Relaxed structures from a DFT study of the etch step (*Si)2(*SiCl)Si• + XeF2(g) → (*Si)2(*SiCl)SiF + XeF(g) (the dangling bond taking F from XeF2) on Si(100)-(2×1), with one Cl on each dimer atom

They can include metastable forms, forms that only their symmetry keeps from distorting, and reference structures, such as a clean host or a free molecule. Many lattices were held, and may come from another functional. Learned potentials proposed many of the starting structures, and made any amorphous part.

A slab (7 Cl, 2 F, 16 H, 56 Si and 1 Xe atoms, net moment 1 μB), relaxed in r2SCAN+rVV10 with the first 32 atoms held:
82
Lattice="10.8715 0 0 0 10.8715 0 0 0 30" pbc="T T F"
H 0.805 0.805 6.004
H 6.24 0.804 6
H 1.913 1.913 6.004
H 7.35 1.914 6
H 3.523 3.523 6.004
H 8.958 3.522 6
H 4.63 4.63 6.004
H 10.068 4.632 6
H 0.804 6.24 6
H 6.241 6.241 6.004
H 1.914 7.35 6
H 7.348 7.348 6.004
H 3.522 8.958 6
H 8.959 8.959 6.004
H 4.632 10.068 6
H 10.066 10.066 6.004
Si 0 0 6.927
Si 5.436 0 6.927
Si 2.718 2.718 6.927
Si 8.154 2.718 6.927
Si 0 5.436 6.927
Si 5.436 5.436 6.927
Si 2.718 8.154 6.927
Si 8.154 8.154 6.927
Si 4.077 1.359 8.286
Si 9.513 1.359 8.286
Si 1.359 4.077 8.286
Si 6.795 4.077 8.286
Si 4.077 6.795 8.286
Si 9.513 6.795 8.286
Si 1.359 9.513 8.286
Si 6.795 9.513 8.286
Si 8.133 0.021 9.641
Si 5.459 2.695 9.641
Si 10.851 2.74 9.641
Si 8.175 5.414 9.642
Si 2.696 5.458 9.64
Si 0.021 8.133 9.642
Si 5.414 8.176 9.64
Si 2.739 10.852 9.643
Si 1.359 1.362 10.923
Si 4.076 4.075 10.916
Si 6.794 6.797 10.919
Si 9.513 9.514 10.923
Si 6.798 1.358 11.074
Si 9.514 4.076 11.074
Si 1.36 6.795 11.074
Si 4.078 9.513 11.073
Si 0.001 0.003 12.245
Si 2.721 2.721 12.244
Si 5.433 5.435 12.235
Si 8.153 8.154 12.242
Si 8.159 2.714 12.47
Si 0.001 5.435 12.469
Si 2.718 8.156 12.468
Si 5.44 10.868 12.47
Si 9.581 1.294 13.73
Si 4.015 1.42 13.718
Si 1.424 4.014 13.726
Si 6.733 4.144 13.708
Si 4.142 6.731 13.717
Si 9.449 6.861 13.717
Si 6.865 9.448 13.726
Si 1.297 9.58 13.72
Si 2.218 0.506 14.934
Si 0.509 2.216 14.94
Si 4.944 3.218 14.918
Si 3.233 4.927 14.928
Si 7.652 5.937 14.926
Si 5.94 7.645 14.928
Si 10.376 8.652 14.932
Si 8.664 10.364 14.94
F 2.861 5.311 16.444
Cl 5.473 2.717 16.847
Cl 2.711 0.032 16.873
Cl 0.054 2.715 16.881
Cl 8.141 5.437 16.859
Cl 0.02 8.132 16.853
Cl 5.415 8.107 16.863
Cl 8.17 10.851 16.874
Xe 2.764 3.584 19.527
F 1.038 2.119 20.101
